Relaxed surfaces of Gd2GeO5 (P21/c)

Miller indices refer to the conventional cell with roughly a = 9.3 Å, b = 7.1 Å, c = 6.8 Å, beta = 104.9°. A slab's termination, or an adsorbate's site, needn't be the most stable one. Unless it was free, the lattice is the bulk crystal's, which may come from another functional.

A (100) slab (16 Gd, 8 Ge and 40 O atoms, net moment 28 μB), relaxed in r2SCAN+rVV10:
64
Lattice="6.8094 0 0 0 7.0796 0 0 0 31.4285" pbc="T T F"
O 6.313 4.144 7.741
O 2.908 6.478 7.742
O 0.791 1.37 7.769
O 4.198 2.172 7.772
Gd 4.087 4.387 8.081
Gd 0.682 6.234 8.08
Ge 3.935 0.638 8.466
Ge 0.53 2.903 8.465
O 1.894 4.059 8.676
O 5.298 6.56 8.676
O 3.679 0.911 10.237
O 0.274 2.629 10.236
O 4.137 4.364 10.268
O 0.733 6.256 10.268
Gd 1.859 4.41 11.005
Gd 5.263 6.21 11.006
Gd 1.525 0.923 11.46
Gd 4.93 2.617 11.46
O 6.087 0.824 12.232
O 2.683 2.716 12.232
O 6.501 4.494 12.219
O 3.096 6.126 12.219
O 1.548 0.599 13.788
O 4.952 2.941 13.788
Ge 6.235 4.181 13.942
Ge 2.83 6.438 13.942
Gd 6.232 0.954 14.546
Gd 2.828 2.586 14.546
O 2.372 4.982 14.718
O 5.777 5.637 14.717
O 3.946 0.414 14.778
O 0.541 3.125 14.777
O 5.371 1.442 16.711
O 1.967 2.098 16.711
O 3.798 3.954 16.651
O 0.393 6.665 16.651
Gd 1.511 4.495 16.883
Gd 4.916 6.125 16.882
Ge 1.509 0.642 17.487
Ge 4.913 2.898 17.487
O 6.196 4.138 17.641
O 2.792 6.481 17.641
O 1.243 0.954 19.21
O 4.648 2.586 19.21
O 1.657 4.363 19.197
O 5.061 6.255 19.196
Gd 6.218 4.462 19.969
Gd 2.814 6.157 19.969
Gd 5.885 0.87 20.423
Gd 2.48 2.669 20.424
O 3.606 0.824 21.161
O 0.202 2.715 21.161
O 4.065 4.45 21.192
O 0.66 6.168 21.192
O 5.85 0.519 22.753
O 2.446 3.02 22.753
Ge 3.809 4.177 22.963
Ge 0.404 6.442 22.963
Gd 3.657 0.846 23.349
Gd 0.253 2.693 23.349
O 1.431 0.602 23.687
O 4.836 2.936 23.687
O 0.143 4.908 23.658
O 3.548 5.71 23.658

A (10-1) slab (16 Gd, 8 Ge and 40 O atoms, net moment 28 μB), relaxed in r2SCAN+rVV10:
64
Lattice="7.0796 0 0 0 9.9416 0 0 0 27.0773" pbc="T T F"
O 2.764 4.327 7.746
O 5.719 5.201 7.965
O 0.842 0.925 8.333
O 6.883 7.925 8.39
Gd 0.74 5.646 8.508
Ge 4.12 5.075 8.638
O 4.31 0.936 8.666
Gd 2.579 2.34 8.877
Ge 0.653 9.275 9.1
O 3.262 6.533 9.167
Gd 6.104 2.105 9.356
Gd 4.523 8.763 9.352
O 0.732 3.592 9.515
O 2.157 8.843 9.84
O 4.372 3.772 9.87
O 6.436 9.833 10.234
O 0.637 5.986 10.708
O 4.997 7.155 11.068
O 2.57 2.227 11.249
Gd 2.628 7.177 11.503
O 3.96 9.479 11.549
O 6.231 2.365 11.601
Gd 0.881 3.859 11.782
Ge 6.463 6.671 11.806
Ge 2.901 0.768 12.208
Gd 4.419 3.593 12.278
O 2.703 5.048 12.449
Gd 6.109 0.229 12.462
O 0.45 7.883 12.458
O 6.155 5.218 12.786
O 1.421 0.319 12.937
O 4.12 1.464 13.311
O 2.96 7.452 13.767
O 5.658 8.597 14.14
O 0.924 3.698 14.292
O 6.63 1.032 14.62
O 4.376 3.868 14.628
Gd 0.97 8.686 14.616
Gd 2.66 5.323 14.8
Ge 4.178 8.148 14.87
Ge 0.617 2.245 15.272
Gd 6.198 5.057 15.296
O 0.848 6.551 15.477
O 3.119 9.378 15.529
Gd 4.452 1.739 15.575
O 4.509 6.689 15.829
O 2.082 1.761 16.01
O 6.443 2.931 16.37
O 0.644 9.024 16.844
O 4.923 0.073 17.238
O 2.707 5.144 17.207
O 6.347 5.324 17.563
Gd 2.556 0.153 17.726
Gd 0.975 6.81 17.722
O 3.818 2.382 17.911
Ge 6.427 9.582 17.978
Gd 4.501 6.576 18.202
Ge 2.96 3.84 18.44
O 2.769 7.98 18.412
Gd 6.339 3.269 18.571
O 0.197 0.991 18.687
O 6.237 7.991 18.745
O 1.361 3.714 19.112
O 4.316 4.589 19.332

A (20-1) slab (24 Gd, 12 Ge and 60 O atoms, net moment 42 μB), relaxed in r2SCAN+rVV10:
96
Lattice="7.0796 0 0 0 14.2932 0 0 0 30.6111" pbc="T T F"
O 5.719 11.749 7.842
O 2.859 10.514 8.055
Gd 0.858 11.966 8.306
Ge 4.13 11.697 8.55
O 2.984 13.058 8.613
O 4.926 0.541 9.921
O 0.52 13.4 9.946
O 0.857 7.832 9.987
Gd 2.644 9.276 9.96
O 0.779 10.684 9.985
Gd 2.727 0.383 10.245
O 4.451 11.02 10.193
O 4.37 7.939 10.299
Gd 6.126 9.307 10.482
Ge 6.452 0.355 10.659
O 0.664 1.552 10.653
O 6.894 5.233 11.285
Ge 0.679 6.738 11.372
Gd 4.566 6.352 11.853
Gd 0.841 12.027 11.9
O 2.705 13.312 11.96
O 2.938 1.768 12.104
O 5.736 2.702 12.077
O 2.595 10.288 12.09
Gd 0.783 3.215 12.233
O 2.19 6.693 12.208
O 6.473 7.722 12.184
O 6.181 13.699 12.182
O 6.244 10.558 12.364
Gd 4.442 11.969 12.454
O 3.243 4.334 12.61
Ge 4.183 2.853 12.767
O 3.995 7.981 13.488
Ge 2.922 9.368 13.57
Gd 2.62 0.365 13.968
Gd 6.118 8.995 14.041
O 0.822 1.711 14.088
O 5.001 5.617 14.063
O 0.65 4.406 14.24
O 0.91 12.945 14.167
O 4.131 10.475 14.278
O 4.382 2.069 14.365
Gd 2.601 5.852 14.44
O 1.433 9.243 14.399
O 4.352 13.237 14.417
Gd 6.141 0.377 14.513
Ge 6.482 5.49 14.923
O 0.431 6.899 14.996
O 6.649 10.674 15.616
Ge 0.598 12.083 15.688
Gd 0.938 2.903 16.098
O 2.697 1.211 16.247
O 2.728 4.336 16.195
O 5.647 8.33 16.212
Gd 4.479 11.72 16.171
O 2.949 7.098 16.333
O 6.169 4.628 16.444
O 6.43 13.167 16.371
O 6.258 1.568 16.524
O 2.078 11.956 16.548
Gd 4.459 2.915 16.643
Gd 0.962 8.578 16.571
Ge 4.158 8.205 17.041
O 3.085 9.591 17.123
Ge 2.896 0.427 17.845
O 3.836 13.239 18.002
Gd 2.637 5.604 18.156
O 0.836 7.014 18.247
Gd 6.296 0.066 18.378
O 0.898 3.874 18.429
O 0.606 9.851 18.427
O 4.889 10.878 18.402
O 1.344 0.575 18.536
O 4.141 1.512 18.508
O 4.485 7.285 18.521
O 4.375 4.261 18.651
Gd 6.239 5.546 18.709
Gd 2.512 11.224 18.758
Ge 6.4 10.835 19.239
O 0.184 12.34 19.328
O 6.416 1.728 19.958
Ge 0.627 2.927 19.952
Gd 0.954 8.267 20.128
O 2.709 9.636 20.312
Gd 4.353 2.898 20.367
O 2.629 6.553 20.418
O 6.301 6.89 20.626
Gd 4.434 8.298 20.65
O 6.222 9.742 20.624
O 2.154 2.742 20.691
O 6.559 4.174 20.665
O 4.096 4.516 21.999
Ge 2.95 5.876 22.061
Gd 6.221 5.608 22.306
O 4.22 7.06 22.556
O 1.361 5.824 22.769

A (100) slab (24 Gd, 12 Ge and 60 O atoms, net moment 42 μB), relaxed in r2SCAN+rVV10 with the first 36 atoms held:
96
Lattice="6.8094 0 0 0 7.0796 0 0 0 40.3733" pbc="T T F"
O 3.942 0.417 14.794
O 0.537 3.123 14.794
O 3.802 3.956 16.635
O 0.397 6.663 16.635
O 5.381 1.44 16.723
O 1.977 2.1 16.723
Gd 1.516 4.491 16.885
Gd 4.92 6.128 16.885
Ge 1.508 0.637 17.479
Ge 4.913 2.903 17.479
O 6.198 4.139 17.637
O 2.793 6.481 17.637
O 1.233 0.941 19.204
O 4.637 2.599 19.204
O 1.658 4.363 19.193
O 5.062 6.256 19.193
Gd 6.231 4.45 19.968
Gd 2.826 6.169 19.968
Gd 5.852 0.911 20.405
Gd 2.447 2.629 20.405
O 3.616 0.823 21.18
O 0.211 2.717 21.18
O 4.041 4.48 21.169
O 0.636 6.139 21.169
O 5.885 0.599 22.737
O 2.48 2.941 22.737
Ge 3.765 4.177 22.895
Ge 0.361 6.443 22.895
Gd 3.758 0.951 23.488
Gd 0.353 2.589 23.488
O 1.471 0.417 23.738
O 4.876 3.123 23.738
O 6.701 4.98 23.651
O 3.297 5.639 23.651
O 1.332 3.956 25.58
O 4.736 6.663 25.58
O 6.316 4.142 7.743
O 2.912 6.477 7.743
O 0.796 1.369 7.773
O 4.201 2.171 7.774
Gd 4.09 4.386 8.083
Gd 0.685 6.233 8.082
Ge 3.939 0.637 8.468
Ge 0.534 2.902 8.468
O 1.897 4.06 8.677
O 5.302 6.559 8.677
O 3.684 0.909 10.239
O 0.279 2.631 10.238
O 4.139 4.365 10.272
O 0.734 6.254 10.272
Gd 1.861 4.409 11.008
Gd 5.265 6.21 11.008
Gd 1.529 0.921 11.464
Gd 4.934 2.619 11.464
O 6.09 0.823 12.235
O 2.686 2.716 12.234
O 6.503 4.487 12.224
O 3.098 6.132 12.224
O 1.549 0.603 13.792
O 4.954 2.936 13.792
Ge 6.236 4.179 13.948
Ge 2.831 6.44 13.948
Gd 6.231 0.95 14.548
Gd 2.826 2.589 14.548
O 2.362 4.981 14.712
O 5.767 5.638 14.712
O 2.911 1.441 25.661
O 6.315 2.099 25.661
Gd 5.852 4.491 25.826
Gd 2.447 6.129 25.825
Ge 5.847 0.639 26.425
Ge 2.442 2.901 26.425
O 3.724 4.143 26.581
O 0.319 6.477 26.581
O 5.579 0.947 28.149
O 2.175 2.593 28.149
O 5.992 4.363 28.139
O 2.588 6.256 28.139
Gd 3.744 4.461 28.91
Gd 0.339 6.159 28.91
Gd 3.412 0.869 29.366
Gd 0.007 2.67 29.366
O 1.134 0.825 30.102
O 4.539 2.714 30.102
O 1.589 4.449 30.135
O 4.994 6.171 30.135
O 3.377 0.521 31.696
O 6.781 3.019 31.696
Ge 1.334 4.177 31.905
Ge 4.74 6.442 31.906
Gd 1.184 0.847 32.291
Gd 4.588 2.694 32.291
O 5.767 0.603 32.63
O 2.362 2.938 32.63
O 4.479 4.909 32.6
O 1.072 5.711 32.599

A (10-2) slab (32 Gd, 16 Ge and 80 O atoms, net moment 56 μB), relaxed in r2SCAN+rVV10:
128
Lattice="7.0796 0 0 0 17.9869 0 0 0 29.2553" pbc="T T F"
O 4.112 5.455 7.507
O 6.508 14.448 7.507
Ge 2.86 5.971 8.575
O 2.475 7.715 8.608
Ge 0.68 14.965 8.575
O 1.065 16.709 8.607
Gd 5.985 5.539 8.741
Gd 4.635 14.532 8.741
O 1.375 5.053 8.807
O 2.166 14.047 8.808
O 6.18 7.722 8.916
O 4.44 16.715 8.916
O 2.972 2.174 9.106
O 0.568 11.168 9.106
Gd 0.82 8.951 9.525
Gd 2.719 17.945 9.525
O 5.773 3.292 9.614
O 4.846 12.285 9.614
Gd 4.33 8.476 9.897
Gd 6.289 17.469 9.897
O 4.023 6.124 10.005
O 6.596 15.117 10.005
Ge 4.282 2.602 10.231
Ge 6.337 11.595 10.231
Gd 1.094 3.208 10.277
Gd 2.446 12.202 10.277
O 0.846 0.944 10.501
O 2.694 9.937 10.501
O 4.637 0.985 10.912
O 5.982 9.979 10.912
O 6.699 5.418 11.005
O 3.921 14.412 11.005
O 3.257 3.572 11.314
O 0.282 12.565 11.314
O 0.92 8.054 11.722
O 2.62 17.048 11.722
Ge 0.62 6.336 12.106
O 4.313 8.016 12.107
Ge 2.92 15.33 12.106
O 6.306 17.009 12.107
Gd 4.491 5.705 12.15
Gd 6.129 14.697 12.151
O 0.656 2.763 12.495
O 2.883 11.757 12.495
O 2.087 5.587 12.57
O 1.454 14.581 12.57
Gd 0.911 0.413 12.759
Gd 2.628 9.406 12.759
Gd 6.151 8.978 13.134
Gd 4.468 17.971 13.134
O 4.992 3.682 13.253
O 5.626 12.675 13.254
O 6.467 6.614 13.357
O 4.153 15.608 13.357
Gd 2.621 3.566 13.69
Gd 0.919 12.56 13.69
O 2.724 1.262 13.823
Ge 6.478 3.007 13.753
O 0.815 10.256 13.823
Ge 4.14 12 13.753
O 6.181 1.308 14.182
O 4.438 10.301 14.182
O 3.953 5.744 14.453
O 6.667 14.738 14.453
O 0.414 3.957 14.802
O 3.125 12.95 14.803
O 2.641 8.394 15.073
O 0.898 17.387 15.073
O 6.264 8.439 15.433
O 4.355 17.433 15.433
Ge 2.938 6.694 15.502
Ge 0.602 15.688 15.502
Gd 6.16 6.134 15.566
Gd 4.46 15.129 15.565
O 2.927 3.087 15.899
O 0.612 12.08 15.899
O 1.452 6.02 16.002
O 2.088 15.013 16.002
Gd 2.611 0.724 16.122
Gd 0.928 9.717 16.122
Gd 6.168 0.295 16.497
Gd 4.451 9.289 16.497
O 5.627 4.113 16.683
O 4.992 13.106 16.683
O 4.196 6.938 16.76
O 6.424 15.931 16.76
O 0.774 1.686 17.148
Ge 4.16 3.365 17.149
Gd 0.95 3.997 17.105
O 2.766 10.679 17.149
Ge 6.459 12.358 17.149
Gd 2.589 12.99 17.105
O 4.46 1.647 17.534
O 6.159 10.64 17.534
O 6.797 6.129 17.941
O 3.823 15.122 17.941
O 3.16 4.283 18.25
O 1.096 8.716 18.343
O 0.379 13.277 18.25
O 2.443 17.709 18.343
O 4.385 8.757 18.754
O 6.234 17.75 18.754
Gd 4.633 6.492 18.978
Ge 0.742 7.099 19.024
Gd 5.986 15.485 18.978
Ge 2.798 16.093 19.024
O 0.484 3.577 19.25
O 3.055 12.571 19.251
Gd 0.791 1.225 19.358
Gd 2.749 10.219 19.358
O 2.233 6.409 19.64
O 1.307 15.402 19.64
Gd 4.361 0.75 19.731
Gd 6.258 9.743 19.731
O 6.511 7.526 20.15
O 4.108 16.52 20.15
O 2.64 1.98 20.339
O 0.899 10.973 20.339
O 4.915 4.648 20.448
O 5.704 13.641 20.448
Gd 2.445 4.162 20.515
Gd 1.095 13.156 20.515
O 6.015 1.985 20.648
O 4.603 10.979 20.648
Ge 6.4 3.73 20.68
Ge 4.219 12.723 20.681
O 0.572 4.246 21.749
O 2.967 13.239 21.749

A (110) slab (16 Gd, 8 Ge and 40 O atoms, net moment 28 μB), relaxed in r2SCAN+rVV10 with the first 28 atoms held:
64
Lattice="6.8094 0 0 2.4704 11.4074 0 0 0 28.5233" pbc="T T F"
O 2.868 2.526 11.731
Gd 4.362 9.947 12.064
O 5.264 1.628 12.21
O 7.421 6.839 12.599
Gd 5.294 6.031 12.789
O 2.172 9.024 12.834
O 0.723 0.268 13
Ge 3.978 2.518 13.08
O 1.042 3.61 13.241
O 3.007 6.167 13.364
Gd 7.767 11.014 13.412
Ge 1.897 7.482 13.666
O 4.447 4.019 13.758
O 5.577 10.053 14.134
O 3.703 1.354 14.389
O 4.833 7.388 14.765
Ge 7.383 3.925 14.857
Gd 1.513 0.394 15.111
O 6.272 5.241 15.16
O 8.237 7.797 15.282
Ge 5.301 8.889 15.443
O 8.556 11.14 15.524
O 7.108 2.384 15.69
Gd 3.986 5.376 15.734
O 1.859 4.568 15.924
O 4.016 9.78 16.314
Gd 4.918 1.46 16.459
O 6.412 8.881 16.793
O 3.966 9.667 8.199
O 5.347 5.914 8.774
O 4.651 2.981 9.307
Ge 3.197 10.748 9.302
Gd 3.959 7.553 9.397
O 6.25 0.523 9.483
Ge 5.354 4.49 9.764
O 2.039 6.796 10.133
Gd 4.151 1.056 10.183
O 1.936 0.276 10.294
O 2.738 9.472 10.459
O 6.896 4.122 10.639
Gd 7.538 8.425 10.94
O 4.265 5.105 11.078
O 5.195 7.935 11.261
Gd 0.617 1.932 11.448
Gd 2.051 5.056 11.51
O 6.632 10.472 11.513
O 2.647 0.935 17.01
Gd 7.228 6.352 17.013
Gd 8.663 9.476 17.075
O 4.085 3.472 17.262
O 5.014 6.304 17.445
Gd 1.741 2.983 17.584
O 2.383 7.286 17.884
O 6.541 1.935 18.064
O 7.344 11.131 18.229
Gd 5.129 10.352 18.341
O 7.24 4.612 18.39
Ge 3.925 6.918 18.759
O 3.031 10.885 19.041
Gd 5.321 3.854 19.127
Ge 6.082 0.659 19.221
O 4.629 8.427 19.216
O 3.933 5.493 19.748
O 5.313 1.74 20.324

A (110) slab (24 Gd, 12 Ge and 60 O atoms, net moment 42 μB), relaxed in r2SCAN+rVV10 with the first 30 atoms held:
96
Lattice="6.8094 0 0 2.4704 11.4074 0 0 0 34.0746" pbc="T T F"
O 4.833 7.388 14.765
Ge 7.383 3.925 14.857
Gd 1.513 0.394 15.111
O 6.272 5.241 15.16
O 8.237 7.797 15.282
Ge 5.301 8.889 15.443
O 8.556 11.14 15.524
O 7.108 2.384 15.69
Gd 3.986 5.376 15.734
O 1.859 4.568 15.924
O 4.016 9.78 16.314
Gd 4.918 1.46 16.459
O 6.412 8.881 16.793
O 2.681 0.907 17.008
Gd 7.391 6.392 17.018
O 4.128 3.487 17.066
Gd 8.698 9.409 17.057
O 2.868 6.92 17.282
Gd 1.892 2.934 17.616
O 5.264 6.021 17.761
O 7.421 11.233 18.15
Gd 5.294 10.425 18.34
O 6.511 2.01 18.385
O 7.533 4.662 18.551
Ge 3.978 6.912 18.632
O 7.852 8.004 18.792
O 3.007 10.561 18.915
Gd 5.297 4 18.963
Ge 6.236 0.469 19.217
O 4.447 8.413 19.309
O 3.969 9.621 8.201
O 5.391 5.909 8.785
O 4.694 2.991 9.306
Ge 3.233 10.718 9.309
Gd 4.029 7.539 9.413
O 6.281 0.489 9.467
Ge 5.424 4.488 9.779
Gd 4.19 1.066 10.136
O 2.12 6.778 10.15
O 1.989 0.267 10.254
O 7.007 4.089 10.541
O 2.816 9.465 10.512
Gd 7.632 8.391 10.974
O 4.368 5.082 11.131
O 5.283 7.93 11.283
Gd 0.629 1.925 11.404
Gd 2.109 5.025 11.522
O 6.698 10.462 11.479
O 2.835 2.566 11.699
Gd 4.506 9.952 12.028
O 5.282 1.652 12.143
O 7.496 6.77 12.603
Gd 5.361 6.062 12.85
O 2.182 8.991 12.922
O 0.765 0.27 12.979
Ge 3.995 2.535 13.038
O 0.895 3.692 13.183
O 3.062 6.132 13.436
Gd 7.807 11.001 13.381
Ge 1.942 7.442 13.705
O 4.482 3.981 13.814
O 5.611 10.04 14.138
O 3.709 1.341 14.325
O 3.1 3.053 19.75
O 3.668 5.761 19.936
O 2.328 0.413 20.261
Ge 7.338 8.359 20.369
O 6.218 9.669 20.638
Gd 1.472 4.8 20.694
O 5.914 0.702 20.892
Ge 2.815 1.859 21.036
O 6.044 4.124 21.096
O 7.098 6.81 21.153
Gd 3.919 9.739 21.224
O 8.593 9.031 21.472
O 1.528 2.742 21.932
Gd 4.774 5.849 22.046
O 3.974 1.828 22.376
O 2.582 5.339 22.596
Gd 7.17 10.776 22.552
Gd 6.18 2.469 22.67
O 3.997 7.871 22.792
O 4.911 10.72 22.943
Gd 1.648 7.41 23.101
O 6.611 0.305 23.534
O 6.464 6.336 23.563
O 4.821 4.127 23.821
Gd 2.619 3.328 23.94
O 7.159 9.023 23.924
Ge 3.855 11.314 24.296
O 7.338 3.906 24.609
Gd 5.251 8.261 24.663
O 2.115 1.403 24.768
Ge 6.047 5.083 24.766
O 3.889 9.892 25.289
O 5.31 6.179 25.873

A (011) slab (24 Gd, 12 Ge and 60 O atoms, net moment 42 μB), relaxed in r2SCAN+rVV10:
96
Lattice="9.2796 0 0 -1.8127 9.6541 0 0 0 29.3352" pbc="T T F"
O 1.141 4.428 7.839
Gd 5.024 9.007 8.119
Gd 0.562 2.322 8.22
O 8.903 0.28 8.296
O 5.459 3.888 8.341
O 2.861 8.749 8.362
O 2.779 2.278 8.549
Gd 3.365 4.641 8.5
O 5.021 6.664 8.478
O 6.303 1.209 9.144
Ge 6.446 2.931 9.327
O 8.156 3.488 9.304
Gd -0.08 5.699 9.251
O 0.213 8.067 9.483
O 2.151 6.223 9.582
Ge 1.962 8.031 9.616
Ge 5.604 6.743 10.124
Ge 2.77 2.172 10.316
O 5.473 8.536 10.3
Gd -1.556 9.271 10.424
O 0.995 1.92 10.493
O 7.341 6.682 10.454
O 3.278 3.824 10.647
O 3.608 0.933 11.144
O 6.264 2.908 11.102
O 4.778 5.846 11.325
O 2.561 8.135 11.275
Gd 5.981 0.461 11.423
O 0.263 5.147 11.357
Gd 8.526 3.152 11.783
Gd 2.457 5.73 11.89
O 8.134 0.917 12.014
O -0.681 8.768 12.482
Gd 5.033 3.902 12.711
Gd -1.125 6.549 12.737
O 7.226 4.527 13.147
Gd 1.523 9.177 13.122
O 2.719 3.732 13.199
O 5.053 1.554 13.306
O 1.11 6.771 13.406
O 3.885 8.736 13.422
O 4.168 5.791 13.873
Gd 9.087 0.358 13.962
O 0.125 2.916 14.019
Ge 4.712 7.428 14.149
O 6.45 7.754 14.057
O 2.046 1.043 14.244
Ge 1.858 2.825 14.368
Ge 5.609 1.637 14.968
O 5.421 3.418 15.092
Ge 0.942 6.688 15.187
O 7.342 1.546 15.316
O -0.796 6.362 15.278
Gd 7.659 4.104 15.374
O 1.486 8.325 15.463
O 1.769 5.379 15.913
O 4.544 7.345 15.929
O 2.414 2.907 16.029
O 4.748 0.729 16.136
Gd 4.13 4.939 16.214
O -1.572 9.589 16.189
Gd 2.434 0.559 16.625
Gd 6.779 7.567 16.599
O 6.335 5.348 16.853
O 8.612 3.544 17.322
Gd 3.198 8.386 17.446
Gd 8.22 1.31 17.553
Gd 1.485 4 17.913
O 0.876 8.269 18.011
O 5.391 8.969 17.978
O 3.093 5.981 18.061
O 1.202 1.554 18.234
O 3.858 3.529 18.192
O 4.188 0.638 18.688
O 6.471 2.542 18.842
Gd 7.21 4.845 18.912
O 7.593 7.434 18.882
Ge 4.696 2.29 19.019
O 0.181 5.58 19.036
Ge 0.05 7.372 19.211
Ge 3.692 6.085 19.719
O 3.504 7.893 19.754
O 5.441 6.049 19.852
O 8.59 0.975 20.032
Ge 1.02 1.531 20.009
Gd 5.734 8.417 20.084
O 1.164 3.253 20.192
O 4.687 2.184 20.786
Gd 2.288 9.474 20.835
O 0.633 7.452 20.858
O 2.007 0.574 20.994
O 7.843 4.183 21.039
O 2.792 5.367 20.973
Gd 6.904 2.14 21.115
Gd 0.63 5.109 21.217
O 6.325 0.034 21.495

A (001) slab (16 Gd, 8 Ge and 40 O atoms, net moment 28 μB), relaxed in r2SCAN+rVV10 with the first 32 atoms held:
64
Lattice="7.0796 0 0 0 9.2796 0 0 0 31.4337" pbc="T T F"
Gd 6.128 5.942 12.116
Ge 2.903 6.517 12.267
O 1.44 5.663 12.518
O 2.599 8.253 12.461
O 6.256 8.13 12.868
O 4.139 6.327 13.548
O 3.123 3.281 13.898
Gd 0.911 9.088 13.952
Gd 4.45 8.565 14.2
O 6.663 5.093 14.254
O 0.599 2.046 14.604
O 2.717 0.244 15.284
Gd 4.491 5.036 15.398
Ge 0.637 5.61 15.549
O 4.98 2.71 15.634
O 6.139 0.12 15.691
O 0.941 7.346 15.743
O 2.1 4.757 15.8
Ge 6.443 1.857 15.885
Gd 2.589 2.431 16.035
O 4.363 7.223 16.15
O 6.481 5.421 16.83
O 0.417 2.374 17.18
Gd 2.629 8.181 17.233
O 3.956 4.186 17.535
Gd 6.169 7.659 17.482
O 2.941 1.14 17.886
O 0.823 8.617 18.566
O 5.639 1.804 18.916
O 4.48 8.494 18.973
Ge 4.177 0.95 19.167
Gd 0.951 1.524 19.317
O 6.275 7.466 7.727
O 2.14 7.097 8.632
Ge 0.522 7.681 8.817
Gd 4.365 7.163 8.909
O 0.777 0.07 9.486
O 4.336 9.111 9.78
O 6.62 7.125 10.284
Gd 2.553 0.652 10.752
Gd 6.16 0.101 11.016
O 4.02 6.196 10.951
O 2.871 2.854 11.307
O 0.779 1.168 12.112
O 5.679 3.633 12.177
O 4.53 1.058 12.544
Ge 4.171 2.787 12.523
Gd 1.026 3.293 12.802
Gd 6.053 4.173 18.631
Ge 2.909 4.68 18.911
O 2.55 6.409 18.89
O 1.401 3.833 19.256
O 6.301 6.299 19.321
O 4.209 4.613 20.127
Gd 0.92 7.366 20.418
O 3.06 1.27 20.482
Gd 4.526 6.815 20.682
O 0.46 0.342 21.15
O 2.743 7.636 21.654
O 6.303 7.397 21.948
Gd 2.715 0.304 22.525
Ge 6.558 9.065 22.616
O 4.94 0.369 22.801
O 0.805 0 23.707

A (121) slab (32 Gd, 16 Ge and 80 O atoms, net moment 56 μB), relaxed in r2SCAN+rVV10:
128
Lattice="12.8888 0 0 3.0836 11.8088 0 0 0 29.363" pbc="T T F"
O 5.337 10.976 8.091
O 5.722 4.983 8.363
O 5.936 0.354 8.606
O 3.443 3.015 8.58
Gd 7.504 6.149 8.748
Gd 3.844 0.873 8.944
O 6.003 7.867 8.876
Ge 5.701 9.591 9.045
Gd 9.282 9.999 9.223
Ge 4.615 4.061 9.317
O 8.97 7.778 9.416
O 8.256 4.049 9.659
Gd 7.5 1.614 9.79
O 7.165 10.328 9.785
O 5.567 2.775 10.196
O 11.041 11.004 10.155
O 4.715 9.409 10.549
O 9.593 1.801 10.562
O 4.032 5.175 10.595
O 7.275 6.067 11.023
O 3.439 1.012 11.19
Ge 8.108 4.475 11.347
Gd 5.283 7.133 11.258
O 13.775 8.712 11.277
O 1.072 3.975 11.432
Gd 2.714 9.867 11.568
O 8.995 9.963 11.586
O 11.275 7.153 11.672
Gd 8.999 7.601 11.698
Ge 10.434 10.98 11.81
O 6.968 0.897 11.934
Ge 10.534 1.293 11.872
Gd 11.934 4.802 11.939
Gd 6.384 10.635 11.927
Gd 1.386 1.895 11.976
O 14.2 11.474 11.983
O 9.503 5.147 12.217
Gd 5.118 2.347 12.345
O 11.865 2.414 12.258
Ge 12.748 7.843 12.319
Gd 2.623 5.232 12.399
O 4.292 11.443 12.425
O 7.28 3.45 12.456
O 3.431 7.71 12.541
O 6.705 8.411 12.457
O 13.54 6.266 12.75
O 11.337 10.268 13.072
O 3.095 2.927 13.182
O 4.895 5.539 13.161
O 9.764 1.288 13.494
O 15.35 9.781 13.904
O 5.527 0.801 14.047
O 9.158 7.694 14.008
O 12.646 8.32 14.021
O 11.644 4.692 14.118
Ge 3.282 8.237 14.224
Gd 13.288 10.801 14.23
Gd 7.717 1.819 14.256
O 6.368 10.965 14.317
O 0.904 1.993 14.359
O 5.897 3.27 14.645
Ge 5.702 4.998 14.569
Gd 9.501 5.529 14.643
Gd 11.374 2.498 14.721
O 2.09 4.757 14.715
Gd 7.078 8.438 14.671
Gd 3.992 11.398 14.693
Ge 2.282 3.028 14.792
O 7.08 6.034 15.002
O 4.702 8.871 15.047
Gd 13.158 6.208 15.108
Gd 10.67 9.034 15.134
Ge 7.787 11.598 15.141
O 9.231 3.335 15.245
O 2.459 7.225 15.317
O 11.312 11.515 15.341
O 11.717 0.333 15.355
O 8.608 10.055 15.46
O 11.111 6.738 15.869
O 3.092 2.479 16.195
O 4.889 5.1 16.178
O 12.622 9.567 16.29
O 7.335 1.761 16.613
O 4.557 0.317 16.824
O 13.598 4.573 16.903
O 6.778 8.393 16.939
O 4.364 11.425 16.907
Ge 8.127 0.183 17.043
Gd 5.363 2.794 16.961
Gd 2.869 5.682 17.021
O 11.372 2.881 17.146
O 9.009 5.613 17.104
Gd 8.941 3.225 17.425
Gd 6.598 6.131 17.386
O 13.906 7.13 17.43
O 9.759 8.361 17.38
Gd 4.687 9.202 17.437
Ge 10.34 6.733 17.491
Ge 13.524 8.856 17.554
Gd 11.876 0.426 17.666
O 9.601 0.874 17.69
O 14.962 9.873 17.777
Gd 8.356 9.968 17.797
O 6.913 4.052 17.928
Ge 12.768 3.553 18.015
Gd 2.703 0.895 18.104
O 10.185 11.122 18.086
O 4.546 7.016 18.173
O 0.711 1.96 18.34
O 3.951 2.857 18.761
O 11.281 6.224 18.801
O 6.354 10.428 18.813
O 2.417 5.254 19.168
O 12.916 8.833 19.208
Gd 13.374 6.415 19.575
O 3.905 9.509 19.579
O 12.622 3.98 19.703
O 11.905 0.251 19.947
Ge 3.371 3.968 20.044
Gd 14.676 9.838 20.141
Ge 5.369 10.246 20.319
Gd 4.142 7.156 20.42
O 1.984 0.162 20.488
Gd 13.373 1.88 20.616
O 4.544 5.013 20.779
O 2.05 7.675 20.757
O 2.267 3.043 20.999
O 5.733 8.861 21.271
